Relaxed structures from a DFT study of Au on Ga's site in GaAlAs2 (P-4m2)

They can include metastable forms and reference structures, such as a clean host or a free molecule. Learned potentials proposed many of the starting structures, and made any amorphous part.

A periodic cell (Al24As48AuGa23, charge -1, atomic moments summing to 0.6 μB), relaxed in r2SCAN:
96
Lattice="8.0284 0 -11.3381 4.0142 12.0426 -5.6691 8.0284 4.0142 11.3381" pbc="T T T"
Al 10.063 10.047 -14.196
As 10.047 8.025 -12.778
As 10.036 12.043 -12.766
As 14.047 12.041 -12.771
Ga 8.044 8.017 -11.36
Ga 8.018 3.977 -11.309
Ga 12.047 8.026 -11.347
Ga 8.036 12.039 -11.341
Ga 12.041 12.043 -11.348
As 8.047 10.017 -9.951
As 8.024 6.02 -9.925
As 12.039 6.016 -9.922
As 12.055 10.034 -9.924
As 16.053 14.041 -9.935
As 7.991 2.034 -9.837
Al 6.008 2.034 -8.479
Al 10.013 2.015 -8.511
Al 6.023 6.029 -8.502
Al 10.029 6.025 -8.511
Al 6.05 10.032 -8.534
Al 10.04 10.049 -8.523
Al 14.06 10.039 -8.505
As 6.005 4.036 -7.071
As 10.039 4.022 -7.092
As 6.025 8.035 -7.1
As 10.027 8.044 -7.113
As 14.051 8.029 -7.095
As 6.073 11.983 -7.123
As 10.069 12.042 -7.089
As 14.076 12.05 -7.094
Ga 4.007 4.026 -5.656
Ga 8.027 4.018 -5.674
Ga 12.034 4.026 -5.664
Ga 8.026 8.035 -5.677
Ga 12.028 8.041 -5.693
Ga 4.031 8.062 -5.656
Ga 8.031 12.024 -5.702
Ga 12.071 12.044 -5.673
Ga 16.085 12.049 -5.667
As 4.006 2.008 -4.252
As 8.025 2.007 -4.253
As 8.017 6.027 -4.251
As 12.021 6.05 -4.27
As 12.053 10.036 -4.251
As 12.049 14.052 -4.251
As 16.072 14.068 -4.263
As 4.011 6.032 -4.242
As 4.07 10.022 -4.204
As 8.049 10.035 -4.247
As 16.059 10.033 -4.247
Al 14.014 6.017 -2.852
Al 2 1.959 -2.82
Al 6.016 1.999 -2.841
Al 10.036 2.015 -2.844
Al 2.008 6.005 -2.829
Al 6.017 6.018 -2.829
Al 10.024 6.024 -2.842
Al 6.048 10.018 -2.821
Al 10.047 10.03 -2.837
Al 14.055 10.028 -2.829
Al 14.066 14.056 -2.845
As 13.994 4.041 -1.478
As 1.989 3.988 -1.423
As 5.997 4.004 -1.424
As 10.001 4.019 -1.428
As 6.044 8.016 -1.403
As 10.041 8.025 -1.419
As 14.054 8.019 -1.42
As 10.036 12.043 -1.431
As 14.053 12.046 -1.43
Ga 3.991 3.996 0.001
Ga 8.005 4.015 -0.009
Ga 12.043 4.024 -0.049
Au 16.044 4.045 -0.025
Ga 8.044 8.022 0.017
Ga 12.049 8.022 0.001
Ga 8.019 12.043 -0.016
Ga 12.043 12.048 -0.003
As 4.006 1.985 1.415
As 8.034 6.014 1.432
As 12.045 6.013 1.414
As 8.039 10.04 1.424
As 12.045 10.037 1.419
As 12.043 14.05 1.421
Al 6.016 2.009 2.823
Al 6.018 6.019 2.833
Al 10.049 6.021 2.834
Al 10.044 10.05 2.845
Al 10.023 14.086 2.831
As 6.016 4.014 4.248
As 10.042 4.015 4.247
As 10.034 8.031 4.248
As 10.056 12.065 4.245
Ga 8.03 4.013 5.668
Ga 8.029 8.018 5.675
As 8.02 6.013 7.097

A periodic cell (Al12As24AuGa11, charge +2, net moment 2 μB), relaxed in HSE06:
48
Lattice="-4.0142 -8.0284 -5.6691 4.0142 -8.0284 5.6691 -8.0284 4.0142 5.6691" pbc="T T T"
Au -4.002 -8.025 -5.63
Al -6.068 -6.029 -2.814
As -2.025 -12.049 -1.412
As -6.016 -8.032 -1.414
As -2.012 -8.032 -1.408
As -6.022 -4.002 -1.417
As -2.025 -4.005 -1.426
Ga -4.016 -8.021 0.004
Ga -8.016 -4.022 0.026
Ga -4.019 -4.023 0.004
As -4.02 -10.036 1.423
As 0.002 -10.033 1.435
As -8.019 -6.034 1.422
As -4.013 -6.022 1.42
As 0.003 -6.021 1.435
As -8.019 -1.995 1.415
As -4.021 -2.011 1.415
As -0.012 -13.984 1.493
As -0.001 -2.079 1.48
Al -6.037 -10.008 2.81
Al -2.018 -10.039 2.826
Al -10 -6.013 2.841
Al -6.013 -6.02 2.824
Al -2.014 -6.015 2.826
Al -9.997 -2.024 2.838
Al -6.02 -2.017 2.822
Al -2.044 -2.001 2.844
As -5.98 -12.045 4.219
As -6.007 -8.027 4.241
As -2.002 -8.03 4.23
As 1.967 -8.024 4.226
As -6.019 -4.018 4.233
As -2.007 -4.022 4.241
As -6.007 -0.008 4.236
Ga -8.02 -8.018 5.61
Ga -8.013 -4.01 5.637
Ga -4.018 -4.011 5.647
Ga -8.021 -0.014 5.602
Ga -4.001 -8.031 5.653
Ga -0.021 -8.033 5.686
Ga -0.018 -4.001 5.668
Ga -4.01 -0.001 5.664
As -4.01 -6.02 7.064
As -0.013 -6.008 7.087
As -4.009 -2.016 7.072
Al -2.029 -6.052 8.476
Al -5.992 -6.048 8.469
Al -5.995 -1.97 8.473

A periodic cell (Al12As24AuGa11, charge +1, net moment 3 μB), relaxed in HSE06:
48
Lattice="-4.0142 -8.0284 -5.6691 4.0142 -8.0284 5.6691 -8.0284 4.0142 5.6691" pbc="T T T"
Au -4.004 -8.026 -5.628
Al -6.043 -6.02 -2.825
As -2.018 -12.045 -1.414
As -6.016 -8.032 -1.43
As -2.008 -8.03 -1.428
As -6.018 -4.004 -1.422
As -2.012 -4.012 -1.42
Ga -4.011 -8.024 -0.008
Ga -8.015 -4.02 0.021
Ga -4.013 -4.018 0.002
As -4.015 -10.033 1.415
As -0.002 -10.02 1.433
As -8.02 -6.031 1.418
As -4.012 -6.024 1.413
As 0.001 -6.042 1.427
As -8.023 -2.003 1.417
As -4.016 -2.011 1.416
As -0.005 -13.955 1.461
As -0.001 -2.104 1.457
Al -6.028 -10.007 2.818
Al -2.015 -10.033 2.832
Al -10.017 -6.024 2.833
Al -6.012 -6.017 2.827
Al -2.011 -6.018 2.827
Al -10.017 -2.01 2.833
Al -6.017 -2.017 2.825
Al -2.025 -2.015 2.838
As -5.972 -12.04 4.206
As -6.017 -8.019 4.242
As -2.014 -8.025 4.235
As 1.961 -8.028 4.217
As -6.018 -4.016 4.239
As -2.011 -4.023 4.246
As -6.016 -0.012 4.236
Ga -8.028 -7.991 5.638
Ga -8.021 -4.017 5.645
Ga -8.021 -0.041 5.638
Ga -4.012 -8.031 5.663
Ga -0.02 -8.032 5.686
Ga -4.017 -4.011 5.665
Ga -0.013 -4.007 5.668
Ga -4.01 0 5.656
As -4.014 -6.021 7.075
As -0.005 -6.012 7.087
As -4.012 -2.005 7.078
Al -6.006 -6.045 8.486
Al -2.021 -6.046 8.489
Al -6.007 -1.981 8.486

A periodic cell (Al12As24AuGa11, net moment 2 μB), relaxed in HSE06:
48
Lattice="-4.0142 -8.0284 -5.6691 4.0142 -8.0284 5.6691 -8.0284 4.0142 5.6691" pbc="T T T"
Al -6.024 -6.031 -2.854
As -2.027 -12.051 -1.424
As -6.015 -8.034 -1.433
As -2.004 -8.032 -1.436
As -5.962 -4.015 -1.444
As -1.985 -4.006 -1.438
Ga -0.022 -12.032 -0.013
Ga -8.008 -8.039 0.015
Ga -4.006 -8.03 -0.011
Ga -7.941 -4.016 0
Ga -3.978 -4.011 -0.011
As 0.016 -14.012 1.439
As -4.026 -10.037 1.415
As -0.016 -10.028 1.421
As -8 -6.025 1.42
As -4.012 -6.021 1.406
As -0.011 -6.026 1.41
As 0.026 -2.059 1.436
As -8.003 -2.006 1.423
As -4.014 -2.002 1.403
Al -2.024 -10.031 2.83
Al 1.987 -10.018 2.839
Al -10.012 -6.027 2.824
Al -6.006 -6.022 2.836
Al -2.018 -6.019 2.825
Al 1.98 -6.03 2.837
Al -10.013 -2.008 2.823
Al -6.001 -2.009 2.835
Al -2.004 -2.003 2.812
Al -6.018 -10.044 2.862
As -2.082 -8.023 4.237
As 1.878 -8.023 4.241
As -6.015 -4.015 4.245
As -2.02 -4.014 4.235
As -5.993 -0.007 4.249
As -5.902 -12.045 4.277
As -6.039 -8.023 4.254
Ga -0.087 -8.029 5.646
Ga -8.028 -4.016 5.648
Ga -8.01 -0.01 5.645
Ga -4.051 -8.018 5.689
Ga -4.015 -4.012 5.682
Ga -0.021 -4.013 5.665
As -4.018 -6.009 7.115
As -0.014 -6.022 7.082
As -4.016 -2.019 7.118
Al -2.001 -6.013 8.527
Au -4.041 -4.02 11.246

A periodic cell (Al12As24AuGa11, charge -1, net moment 1 μB), relaxed in HSE06:
48
Lattice="-4.0142 -8.0284 -5.6691 4.0142 -8.0284 5.6691 -8.0284 4.0142 5.6691" pbc="T T T"
Al -1.996 -10.046 -2.815
Al -6.021 -6.008 -2.825
As -2.01 -12.073 -1.434
As -6.031 -8.02 -1.416
As -1.992 -8.019 -1.429
As -5.99 -3.993 -1.419
As -1.99 -3.978 -1.42
Ga -0.019 -12.105 0.002
Ga -8.028 -8.022 0.018
Ga -4.004 -8.015 -0.019
Ga -8.015 -3.998 -0.034
Ga -3.993 -3.99 0.001
Ga 0.008 -3.944 0.009
As -0.006 -10.056 1.393
As -4.004 -10.024 1.386
As -8.027 -6.001 1.42
As -4.021 -6.012 1.413
As -0.016 -5.995 1.393
As -8.023 -2.001 1.421
As -4.011 -1.984 1.42
As 0.011 -14.044 1.505
As 0.006 -2.006 1.512
Al -5.991 -10.055 2.819
Al -2.007 -10.033 2.817
Al 1.987 -10.012 2.817
Al -6.028 -6.021 2.836
Al -2.015 -6.021 2.826
Al 1.977 -6.05 2.817
Al -6.017 -1.985 2.834
Al -10.018 -1.982 2.853
Al -2.009 -2.01 2.854
As -5.947 -12.03 4.204
As -6.04 -8.039 4.238
As -2.048 -8.029 4.233
As 1.942 -8.031 4.197
As -6.021 -4.004 4.241
As -6.013 0.026 4.247
As -2.024 -4.027 4.253
Ga -0.009 -8.03 5.612
Ga -4.04 -8.025 5.665
Ga -8.029 -4.009 5.664
Ga -4.021 -4.019 5.684
Ga 0.002 -4.026 5.659
As -4.012 -6.025 7.1
As 0.015 -6.04 7.067
As -4.015 -2.009 7.1
Al -1.973 -5.988 8.493
Au -4.015 -4.016 11.289

A periodic cell (Al12As24AuGa11, charge -2), relaxed in HSE06:
48
Lattice="-4.0142 -8.0284 -5.6691 4.0142 -8.0284 5.6691 -8.0284 4.0142 5.6691" pbc="T T T"
Al -2.037 -10.063 -2.827
Al -5.98 -5.979 -2.838
Al -2.032 -5.965 -2.817
As -1.998 -12.063 -1.412
As -6.023 -8.014 -1.437
As -1.999 -8.014 -1.45
As -5.995 -3.983 -1.402
As -1.973 -3.975 -1.398
Ga -8.019 -8.017 0.009
Ga -4.003 -8.009 -0.026
Ga -0.019 -8.015 0.002
Ga -8.025 -3.987 -0.025
Ga -3.986 -3.981 0.005
Ga -0.024 -12.063 0.06
Ga 0.005 -3.971 0.063
As -4.007 -10.009 1.394
As -0.016 -10.02 1.404
As -8.037 -5.999 1.426
As -4.02 -6.008 1.422
As -0.017 -6.016 1.41
As -8.038 -1.996 1.44
As -4.004 -1.979 1.43
As 0.017 -14.007 1.472
As 0.007 -2.025 1.471
Al -5.992 -10.049 2.842
Al -2.011 -10.018 2.835
Al 1.972 -10.003 2.843
Al 1.973 -6.053 2.848
Al -6.034 -6.019 2.843
Al -2.014 -6.018 2.843
Al -6.016 -1.98 2.84
Al -1.973 -2.019 2.836
As -5.941 -12.029 4.198
As 1.964 -8.034 4.204
As -6.028 -4.001 4.249
As -6.054 -8.026 4.253
As -2.05 -8.021 4.255
As -2.03 -4.017 4.267
As -6.022 0.02 4.261
Au -8.004 -12.024 5.625
Ga 0.017 -8.02 5.616
Ga -4.05 -8.02 5.679
Ga -4.026 -4.016 5.702
Ga 0.004 -4.022 5.67
As -4.019 -6.023 7.119
As 0.024 -6.037 7.081
As -4.017 -1.998 7.114
Al -1.967 -5.987 8.511

A periodic cell (Al12As24AuGa11, charge +2), relaxed in HSE06:
48
Lattice="-4.0142 -8.0284 -5.6691 4.0142 -8.0284 5.6691 -8.0284 4.0142 5.6691" pbc="T T T"
Al -6.059 -6.075 -2.883
As -5.924 -4.046 -1.479
As -1.999 -4.046 -1.476
As -2.059 -12.039 -1.435
As -6.013 -8.055 -1.442
As -2.023 -8.049 -1.437
Ga -7.997 -8.065 0.015
Ga -4.021 -8.046 -0.012
Ga -7.856 -4.053 0.012
Ga -3.968 -4.05 -0.027
As -0.016 -14.007 1.372
As -4.039 -10.046 1.44
As -7.983 -6.056 1.42
As -4.008 -6.041 1.399
As 0.005 -6.048 1.437
As 0.009 -2.101 1.366
As -7.988 -2.024 1.41
As -4.026 -2.038 1.387
As -0.004 -10.015 1.454
Al -2.03 -10.04 2.832
Al -10.009 -6.01 2.777
Al -5.99 -6.032 2.831
Al -2.024 -6.021 2.816
Al 2.013 -6.029 2.85
Al -10.01 -2.065 2.767
Al -5.997 -2.043 2.827
Al -2.025 -1.999 2.78
Al -6.027 -10.045 2.886
Al 2.019 -10.027 2.853
As -2.098 -8.024 4.235
As -6.006 -4.035 4.248
As -2.013 -4.012 4.217
As -5.97 -0.039 4.239
As -6.023 -8.023 4.264
As -5.863 -12.053 4.365
As 1.854 -8.023 4.362
Ga -8.055 -7.969 5.591
Ga -8.023 -4.023 5.619
Ga -8.003 -0.077 5.565
Ga -4.049 -8.02 5.703
Ga -0.162 -8.04 5.689
Ga -4.005 -4.01 5.669
Ga -0.041 -3.995 5.665
As -4.01 -6.001 7.121
As -0.056 -6.001 7.093
As -4.003 -2.04 7.129
Al -2.031 -6.028 8.554
Au -4.009 -4.03 11.216

A periodic cell (Al12As24AuGa11, charge +1, net moment 1 μB), relaxed in HSE06:
48
Lattice="-4.0142 -8.0284 -5.6691 4.0142 -8.0284 5.6691 -8.0284 4.0142 5.6691" pbc="T T T"
Al -6.048 -6.03 -2.812
As -2.02 -12.076 -1.416
As -6.02 -8.024 -1.403
As -1.994 -8.023 -1.39
As -6.024 -4.001 -1.419
As -2.016 -3.968 -1.424
Ga -8.027 -8.018 0.007
Ga -4.013 -8.016 0.012
Ga -8.035 -4.016 0.021
Ga -4.014 -4.004 0.007
As -0.014 -10.07 1.403
As -4.028 -10.036 1.421
As -8.011 -6.022 1.433
As -4.015 -6.011 1.421
As -0.024 -5.973 1.388
As -8.005 -1.997 1.426
As -3.99 -1.986 1.409
As 0.036 -14.055 1.531
As 0.069 -1.992 1.525
Al -6.045 -10.03 2.819
Al -2.02 -10.039 2.822
Al -6.01 -6.018 2.838
Al -2.013 -6.009 2.823
Al -5.995 -2.002 2.825
Al -2.006 -1.986 2.847
Al -9.965 -6.019 2.894
Al -9.97 -2.005 2.879
As 1.949 -8.002 4.133
As -6.005 -12.05 4.237
As -6.018 -8.039 4.238
As -2.018 -8.026 4.223
As -6.013 -4.008 4.238
As -2.003 -4.014 4.239
As -6.008 0.011 4.236
Ga -8.027 -8.093 5.625
Ga 0.001 -8.025 5.63
Ga -8.018 0.075 5.622
Ga -4.008 -8.035 5.655
Au 3.887 -8.034 5.658
Ga -8.01 -4.005 5.658
Ga -4.01 -4.006 5.656
Ga -0.011 -4.008 5.672
As -4.012 -6.022 7.066
As 0.004 -6.021 7.077
As -4.023 -2.006 7.075
Al -6.026 -6.023 8.446
Al -6.047 -1.976 8.435
Al -2.016 -6.034 8.475

A periodic cell (Al12As24AuGa11, charge +2, net moment 2 μB), relaxed in DD-RSH-CAM:
48
Lattice="-4.0142 -8.0284 -5.6691 4.0142 -8.0284 5.6691 -8.0284 4.0142 5.6691" pbc="T T T"
Au -4.002 -8.025 -5.628
Al -6.07 -6.029 -2.815
As -2.023 -12.048 -1.416
As -6.014 -8.032 -1.419
As -2.013 -8.032 -1.414
As -6.026 -4.002 -1.422
As -2.024 -4.006 -1.432
Ga -4.015 -8.023 0.005
Ga -8.021 -4.023 0.027
Ga -4.02 -4.022 0.001
As -4.02 -10.037 1.432
As 0.003 -10.032 1.439
As -8.019 -6.036 1.43
As -4.013 -6.02 1.422
As 0.004 -6.021 1.442
As -8.019 -1.993 1.418
As -4.021 -2.013 1.422
As -0.012 -13.985 1.504
As -0.002 -2.081 1.488
Al -6.039 -10.009 2.811
Al -2.016 -10.039 2.827
Al -10.003 -6.013 2.841
Al -6.01 -6.019 2.824
Al -2.014 -6.015 2.825
Al -9.996 -2.025 2.837
Al -6.021 -2.018 2.822
Al -2.043 -2 2.843
As -5.981 -12.044 4.211
As -6.008 -8.026 4.234
As -1.997 -8.029 4.225
As 1.969 -8.023 4.216
As -6.017 -4.018 4.228
As -2.009 -4.022 4.235
As -6.008 -0.009 4.229
Ga -8.019 -8.022 5.613
Ga -4 -8.03 5.65
Ga -8.014 -4.008 5.636
Ga -4.018 -4.013 5.649
Ga -8.021 -0.014 5.603
Ga -0.015 -8.034 5.686
Ga -0.018 -3.999 5.666
Ga -4.011 0.001 5.663
As -4.009 -6.022 7.072
As -0.014 -6.006 7.09
As -4.01 -2.015 7.075
Al -2.029 -6.05 8.478
Al -5.993 -6.047 8.471
Al -5.994 -1.97 8.474

A periodic cell (Al12As24AuGa11, charge +1, net moment 3 μB), relaxed in DD-RSH-CAM:
48
Lattice="-4.0142 -8.0284 -5.6691 4.0142 -8.0284 5.6691 -8.0284 4.0142 5.6691" pbc="T T T"
Au -4.005 -8.027 -5.634
Al -6.048 -6.025 -2.827
As -2.015 -12.042 -1.419
As -6.012 -8.031 -1.435
As -2.01 -8.032 -1.433
As -6.028 -4.008 -1.429
As -2.014 -4.013 -1.43
Ga -4.011 -8.024 -0.003
Ga -8.02 -4.017 0.031
Ga -4.017 -4.019 -0.001
As -4.016 -10.034 1.425
As 0 -10.021 1.432
As -8.021 -6.034 1.427
As -4.008 -6.021 1.418
As 0.005 -6.033 1.439
As -8.023 -1.994 1.421
As -4.018 -2.015 1.422
As -0.003 -13.966 1.474
As -0.003 -2.101 1.462
Al -6.033 -10.008 2.819
Al -2.013 -10.037 2.831
Al -10.019 -6.02 2.833
Al -6.009 -6.018 2.825
Al -2.01 -6.019 2.833
Al -10.012 -2.014 2.835
Al -6.02 -2.017 2.827
Al -2.027 -2.008 2.838
As -5.968 -12.039 4.2
As -6.016 -8.02 4.232
As -2.005 -8.031 4.23
As 1.96 -8.029 4.205
As -6.02 -4.017 4.229
As -2.016 -4.018 4.237
As -6.014 -0.011 4.23
Ga -8.024 -8.003 5.637
Ga -8.021 -4.009 5.648
Ga -8.022 -0.034 5.63
Ga -4.011 -8.027 5.659
Ga -0.015 -8.033 5.692
Ga -4.021 -4.017 5.662
Ga -0.016 -4.003 5.666
Ga -4.008 0 5.658
As -4.014 -6.024 7.084
As -0.01 -6.007 7.091
As -4.012 -2.009 7.077
Al -6.005 -6.048 8.485
Al -2.024 -6.045 8.493
Al -5.999 -1.978 8.489

A periodic cell (Al12As24AuGa11, net moment 2 μB), relaxed in DD-RSH-CAM:
48
Lattice="-4.0142 -8.0284 -5.6691 4.0142 -8.0284 5.6691 -8.0284 4.0142 5.6691" pbc="T T T"
Al -6.031 -6.037 -2.859
As -5.968 -4.021 -1.454
As -2.032 -12.054 -1.439
As -6.016 -8.031 -1.437
As -2.005 -8.028 -1.439
As -1.984 -4.003 -1.449
Ga -0.028 -12.049 -0.024
Ga -8.011 -8.04 0.014
Ga -4.008 -8.029 -0.009
Ga -7.944 -4.02 0.005
Ga -3.98 -4.014 -0.016
As -4.025 -10.033 1.427
As -0.011 -10.039 1.416
As -8.001 -6.029 1.432
As -4.012 -6.018 1.411
As -0.011 -6.014 1.415
As -8.005 -2.005 1.426
As -4.013 -2.012 1.412
As 0.028 -2.048 1.44
As 0.017 -14.021 1.451
Al -2.016 -10.032 2.83
Al 1.986 -10.013 2.839
Al -10.014 -6.021 2.829
Al -6.004 -6.025 2.84
Al -2.018 -6.019 2.828
Al 1.983 -6.037 2.835
Al -10.011 -2.009 2.826
Al -6.003 -2.011 2.836
Al -2.003 -1.996 2.812
Al -6.02 -10.049 2.865
As -6.039 -8.028 4.248
As -2.075 -8.024 4.236
As 1.884 -8.024 4.236
As -6.013 -4.016 4.241
As -2.022 -4.009 4.226
As -5.994 -0.006 4.238
As -5.906 -12.043 4.277
Ga -8.01 0.001 5.637
Ga -4.049 -8.014 5.691
Ga -0.076 -8.034 5.651
Ga -8.028 -4.012 5.654
Ga -4.013 -4.014 5.684
Ga -0.02 -4.005 5.665
As -4.016 -6.01 7.127
As -0.02 -6.019 7.081
As -4.015 -2.017 7.12
Al -2.001 -6.006 8.532
Au -4.042 -4.017 11.237

A periodic cell (Al12As24AuGa11, charge -1, net moment 1 μB), relaxed in DD-RSH-CAM:
48
Lattice="-4.0142 -8.0284 -5.6691 4.0142 -8.0284 5.6691 -8.0284 4.0142 5.6691" pbc="T T T"
Al -1.997 -10.049 -2.812
Al -6.029 -6.007 -2.825
As -2.005 -12.078 -1.439
As -6.028 -8.019 -1.423
As -1.992 -8.018 -1.44
As -5.996 -3.994 -1.419
As -1.979 -3.971 -1.426
Ga -0.016 -12.121 0.001
Ga -8.032 -8.025 0.013
Ga -4 -8.01 -0.019
Ga -8.023 -3.999 -0.031
Ga -3.988 -3.992 -0.005
As -0.007 -10.064 1.388
As -4.001 -10.017 1.393
As -8.031 -6.006 1.425
As -4.02 -6.007 1.419
As -0.018 -5.989 1.396
As -8.027 -1.995 1.422
As -4.01 -1.992 1.428
As 0.01 -14.059 1.52
As 0.007 -1.989 1.521
Al -5.99 -10.06 2.82
Al -2.003 -10.034 2.819
Al 1.982 -10.008 2.816
Al 1.976 -6.052 2.815
Al -6.029 -6.021 2.836
Al -2.014 -6.021 2.829
Al -6.021 -1.986 2.833
Al -10.015 -1.979 2.855
Al -2.008 -2.009 2.855
As -5.956 -12.03 4.203
As -6.044 -8.043 4.227
As -2.044 -8.032 4.232
As 1.951 -8.03 4.188
As -6.02 -4.005 4.235
As -6.018 0.029 4.235
As -2.029 -4.026 4.251
Ga 0.002 -8.04 5.609
Ga -4.043 -8.018 5.664
Ga -8.029 -4.007 5.666
Ga -4.024 -4.023 5.69
Ga 0.002 -4.019 5.66
Ga -8.017 0.082 5.681
As -4.01 -6.028 7.116
As 0.016 -6.045 7.059
As -4.014 -2.008 7.106
Al -1.966 -5.981 8.493
Au -4.017 -4.015 11.293

A periodic cell (Al12As24AuGa11, charge -2), relaxed in DD-RSH-CAM:
48
Lattice="-4.0142 -8.0284 -5.6691 4.0142 -8.0284 5.6691 -8.0284 4.0142 5.6691" pbc="T T T"
Al -2.041 -10.064 -2.824
Al -5.982 -5.976 -2.842
Al -2.033 -5.959 -2.818
As -1.999 -8.009 -1.463
As -1.993 -12.067 -1.418
As -6.015 -8.008 -1.442
As -6.006 -3.985 -1.401
As -1.959 -3.97 -1.402
Ga -8.021 -8.02 0.003
Ga -3.995 -8.006 -0.024
Ga -0.019 -8.013 -0.002
Ga -8.034 -3.987 -0.016
Ga -3.982 -3.977 -0.005
Ga -0.027 -12.079 0.064
Ga 0.01 -3.961 0.069
As -4.005 -10.007 1.403
As -0.016 -10.024 1.394
As -8.041 -6.007 1.434
As -4.021 -5.998 1.422
As -0.017 -6.014 1.411
As -8.042 -1.986 1.442
As -4 -1.988 1.444
As 0.017 -14.025 1.481
As 0.007 -2.011 1.478
Al -5.994 -10.05 2.843
Al -2.004 -10.022 2.833
Al 1.964 -10.002 2.842
Al 1.972 -6.055 2.846
Al -6.032 -6.02 2.842
Al -2.014 -6.021 2.841
Al -6.021 -1.978 2.838
Al -1.967 -2.019 2.841
As -5.949 -12.026 4.198
As -6.061 -8.027 4.25
As 1.97 -8.034 4.197
As -6.023 -4 4.242
As -2.046 -8.024 4.253
As -2.038 -4.021 4.263
As -6.027 0.025 4.251
Au -8.009 -12.028 5.628
Ga 0.023 -8.034 5.616
Ga -4.051 -8.01 5.679
Ga -4.028 -4.022 5.71
Ga 0.004 -4.017 5.668
As -4.02 -6.025 7.14
As 0.026 -6.042 7.072
As -4.019 -1.996 7.117
Al -1.959 -5.98 8.51

A periodic cell (Al12As24AuGa11, charge +2), relaxed in DD-RSH-CAM:
48
Lattice="-4.0142 -8.0284 -5.6691 4.0142 -8.0284 5.6691 -8.0284 4.0142 5.6691" pbc="T T T"
Al -6.061 -6.078 -2.886
As -5.923 -4.048 -1.488
As -1.996 -4.048 -1.485
As -2.059 -12.038 -1.442
As -6.012 -8.055 -1.446
As -2.025 -8.049 -1.443
Ga -7.997 -8.065 0.014
Ga -4.02 -8.049 -0.011
Ga -7.856 -4.055 0.012
Ga -3.966 -4.048 -0.031
As -0.017 -14.007 1.383
As -4.039 -10.048 1.45
As -7.983 -6.058 1.429
As -4.009 -6.04 1.401
As 0.006 -6.048 1.446
As 0.008 -2.104 1.372
As -7.987 -2.023 1.413
As -4.026 -2.04 1.393
As -0.003 -10.013 1.459
Al -2.028 -10.04 2.832
Al -10.013 -6.01 2.777
Al -5.988 -6.032 2.832
Al -2.025 -6.021 2.815
Al -10.009 -2.066 2.765
Al -5.998 -2.044 2.827
Al -2.023 -1.998 2.779
Al -6.03 -10.047 2.889
Al 2.018 -10.025 2.856
Al 2.014 -6.03 2.852
As -2.098 -8.023 4.231
As -6.004 -4.035 4.244
As -2.015 -4.011 4.209
As -5.969 -0.04 4.232
As -6.025 -8.023 4.259
As -5.862 -12.052 4.358
As 1.855 -8.021 4.354
Ga -8.057 -7.972 5.593
Ga -8.024 -4.021 5.618
Ga -8.002 -0.078 5.564
Ga -4.051 -8.018 5.703
Ga -0.159 -8.041 5.688
Ga -4.004 -4.012 5.67
Ga -0.042 -3.992 5.662
As -4.01 -6.001 7.131
As -0.059 -5.999 7.096
As -4.004 -2.039 7.134
Al -2.031 -6.025 8.557
Au -4.008 -4.03 11.22

A periodic cell (Al12As24AuGa11, charge +1, net moment 1 μB), relaxed in DD-RSH-CAM:
48
Lattice="-4.0142 -8.0284 -5.6691 4.0142 -8.0284 5.6691 -8.0284 4.0142 5.6691" pbc="T T T"
Al -6.051 -6.028 -2.809
As -2.019 -12.078 -1.42
As -6.021 -8.024 -1.408
As -1.994 -8.023 -1.394
As -6.031 -3.998 -1.421
As -2.018 -3.965 -1.426
Ga -8.03 -8.016 0.004
Ga -4.013 -8.016 0.012
Ga -8.046 -4.016 0.023
Ga -4.017 -4.003 0.007
As -0.015 -10.072 1.405
As -4.029 -10.037 1.425
As -8.014 -6.022 1.44
As -4.017 -6.01 1.425
As -0.026 -5.971 1.392
As -8.007 -1.995 1.43
As -3.99 -1.985 1.414
As 0.034 -14.051 1.549
As 0.066 -1.995 1.54
Al -6.047 -10.029 2.814
Al -2.02 -10.039 2.82
Al -6.011 -6.018 2.839
Al -2.013 -6.009 2.822
Al -5.995 -2.001 2.823
Al -2.008 -1.987 2.85
Al -9.967 -6.021 2.897
Al -9.97 -2.002 2.883
As 1.968 -8.004 4.122
As -6.009 -12.05 4.219
As -6.018 -8.04 4.232
As -2.009 -8.027 4.216
As -6.013 -4.007 4.232
As -2.004 -4.017 4.235
As -6.01 0.012 4.228
Ga -8.026 -8.103 5.628
Ga 0.018 -8.026 5.625
Ga -8.019 0.082 5.623
Ga -4.004 -8.036 5.65
Au 3.899 -8.032 5.672
Ga -8.009 -4.005 5.658
Ga -4.011 -4.008 5.657
Ga -0.01 -4.009 5.67
As -4.013 -6.027 7.069
As 0.006 -6.023 7.079
As -4.025 -2.004 7.077
Al -6.027 -6.023 8.444
Al -6.048 -1.977 8.434
Al -2.015 -6.034 8.47
